Relaxed surfaces of BaSe2Pb2Te (P-3m1)

Miller indices refer to the conventional cell with roughly a = 4.5 Å, c = 11.1 Å. A slab's termination, or an adsorbate's site, needn't be the most stable one. Unless it was free, the lattice is the bulk crystal's, which may come from another functional.

A (01-12) slab (5 Ba, 10 Pb, 10 Se and 5 Te atoms), relaxed in r2SCAN+rVV10:
30
Lattice="4.5424 0 0 0 13.6029 0 0 0 28.7214" pbc="T T F"
Te 2.271 6.836 7.939
Ba 0 13.6 7.901
Se 2.271 2.333 7.959
Pb 0 9.129 8.117
Se 2.271 11.322 8.067
Pb 0 4.44 8.175
Pb 2.271 11.438 11.031
Se 0 4.567 11.063
Pb 2.271 6.784 11.059
Se 0 13.524 11.132
Ba 2.271 2.233 11.15
Te 0 9.07 11.172
Pb 0 0.054 14.259
Se 2.271 6.884 14.33
Se 2.271 2.217 14.391
Ba 0 4.55 14.361
Te 2.271 11.352 14.361
Pb 0 9.046 14.462
Te 0 0.031 17.55
Ba 2.271 6.868 17.571
Se 0 9.179 17.589
Pb 2.271 2.317 17.662
Se 0 4.534 17.658
Pb 2.271 11.266 17.691
Pb 0 4.661 20.546
Pb 0 13.575 20.604
Se 2.271 11.382 20.655
Te 2.271 2.265 20.782
Se 2.271 6.768 20.763
Ba 0 9.104 20.82

A (01-13) slab (10 Ba, 20 Pb, 20 Se and 10 Te atoms), relaxed in r2SCAN+rVV10 with the first 22 atoms held:
60
Lattice="9.0847 0 0 -2.2712 16.1992 0 0 0 29.2738" pbc="T T F"
Ba 0 0 12.44
Ba 4.542 0 12.44
Se 0 13.927 12.943
Se 4.542 13.927 12.943
Pb 2.271 11.8 13.29
Pb 6.814 11.8 13.29
Te 0 9.533 13.787
Te 4.542 9.533 13.787
Pb 2.271 7.265 14.285
Pb 6.814 7.265 14.285
Se 0 5.138 14.632
Se 4.542 5.138 14.632
Ba 2.271 2.866 15.135
Ba 6.814 2.866 15.135
Se 0 0.593 15.637
Se 4.542 0.593 15.637
Pb 0 14.666 15.984
Pb 4.542 14.666 15.984
Te 2.271 12.398 16.482
Te 6.814 12.398 16.482
Pb 0 10.13 16.98
Pb 4.542 10.13 16.98
Pb 2.278 5.707 8.17
Te 0.01 3.825 8.411
Te 4.538 3.818 8.412
Pb 6.818 1.368 9.127
Pb 2.271 1.725 9.065
Se 2.35 15.591 9.332
Se 6.73 15.584 9.332
Ba 4.534 13.295 9.773
Ba 0.009 13.395 9.759
Se 2.235 11.119 10.372
Se 6.852 11.122 10.368
Pb 4.621 9.048 10.787
Pb -0.023 9.101 10.774
Te 2.281 6.717 11.09
Te 6.808 6.748 11.119
Pb -0.046 4.485 11.474
Pb 4.604 4.499 11.474
Se 2.262 2.273 11.905
Se 6.816 2.25 11.901
Se 2.272 8.044 17.315
Se 6.817 8.073 17.343
Ba 4.523 5.728 17.85
Ba 0.034 5.709 17.853
Se 2.3 3.342 18.226
Se 6.805 3.514 18.381
Pb 0.069 1.198 18.489
Pb 4.396 1.267 18.474
Te -0.024 15.233 19.133
Te 4.564 15.239 19.118
Pb 2.273 12.87 19.486
Pb 6.71 13.013 19.453
Se 0.112 10.837 19.856
Se 4.453 10.851 19.866
Ba 2.272 8.522 20.513
Ba 6.831 8.778 20.477
Se -0.161 6.446 20.947
Se 4.721 6.462 20.949
Pb 6.813 4.656 21.139

A (01-11) slab (8 Ba, 16 Pb, 16 Se and 8 Te atoms), relaxed in r2SCAN+rVV10 with the first 22 atoms held:
48
Lattice="9.0847 0 0 -2.2712 11.7735 0 0 0 30.6309" pbc="T T F"
Te 0 7.858 12.203
Te 4.542 7.858 12.203
Pb 2.271 10.103 12.799
Pb 6.814 10.103 12.799
Se 2.271 0.378 13.464
Se 6.814 0.378 13.464
Ba 0 2.629 14.057
Ba 4.542 2.629 14.057
Se 2.271 4.879 14.651
Se 6.814 4.879 14.651
Pb 0 6.928 15.315
Pb 4.542 6.928 15.315
Te 2.271 9.173 15.911
Te 6.814 9.173 15.911
Pb 0 11.417 16.507
Pb 4.542 11.417 16.507
Se 0 1.692 17.172
Se 4.542 1.692 17.172
Ba 2.271 3.943 17.765
Ba 6.814 3.943 17.765
Se 0 6.194 18.358
Se 4.542 6.194 18.358
Pb 0.015 4.648 8.221
Te 2.269 6.531 8.514
Te 6.822 6.508 8.516
Pb 0.003 8.586 9.242
Pb 4.565 8.924 9.343
Se 2.342 10.8 9.827
Se 6.748 10.837 9.836
Ba 2.304 1.173 10.335
Ba 6.784 1.281 10.34
Se 0.035 3.514 10.901
Se 4.512 3.485 10.972
Pb 2.37 5.554 11.502
Pb 6.712 5.573 11.507
Pb 6.822 8.22 19.047
Pb 2.22 8.262 19.064
Te 0.014 10.509 19.57
Te 4.526 10.481 19.623
Pb 4.432 0.991 19.996
Pb 0.016 1.116 20.052
Se 2.202 2.999 20.809
Se 6.923 3.016 20.814
Ba 4.564 5.129 21.417
Ba 0.003 5.368 21.471
Se 6.677 7.427 21.949
Se 2.425 7.408 21.962
Pb 4.54 9.136 22.402

A (12-32) slab (8 Ba, 16 Pb, 16 Se and 8 Te atoms), relaxed in r2SCAN+rVV10:
48
Lattice="11.9906 0 0 -3.4416 11.5147 0 0 0 25.8913" pbc="T T F"
Ba 11.977 0 7.944
Te 4.206 5.699 7.91
Se 9.411 1.926 8.006
Se -0.812 9.693 8.041
Pb 7.014 3.883 8.191
Pb 1.639 7.87 8.223
Ba -0.803 4.234 9.196
Se 1.716 2.205 9.375
Se 8.47 5.981 9.392
Pb 5.802 7.849 9.429
Te 3.411 9.964 9.389
Pb 3.989 0.226 9.491
Pb 8.819 0.92 10.617
Pb 3.383 4.523 10.572
Se 0.885 6.626 10.68
Ba -1.847 8.417 10.746
Se 7.61 10.422 10.742
Te 6.012 2.72 10.798
Se 10.261 3.145 12.058
Pb 7.833 4.948 12.127
Se -0.003 10.754 12.148
Te 5.127 6.884 12.212
Pb 2.579 8.873 12.237
Ba 0.801 1.151 12.289
Ba 0.06 5.378 13.603
Se 9.412 7.29 13.743
Pb 6.83 9.17 13.654
Te 4.282 11.159 13.679
Pb 5.018 1.581 13.764
Se 2.59 3.384 13.833
Te 6.839 3.809 15.093
Se 1.8 7.621 15.149
Ba -0.734 9.626 15.145
Se 8.524 11.417 15.212
Pb 9.468 2.006 15.319
Pb 4.032 5.609 15.274
Pb 8.862 6.303 16.4
Se 4.381 0.548 16.499
Se -0.856 4.324 16.516
Te 5.998 8.08 16.502
Pb 3.608 10.195 16.462
Ba 1.663 2.294 16.695
Pb 5.837 2.646 17.7
Pb 7.77 10.174 17.668
Se 3.44 4.603 17.885
Ba 0.874 6.529 17.947
Se -1.769 8.35 17.85
Te 8.645 0.83 17.982
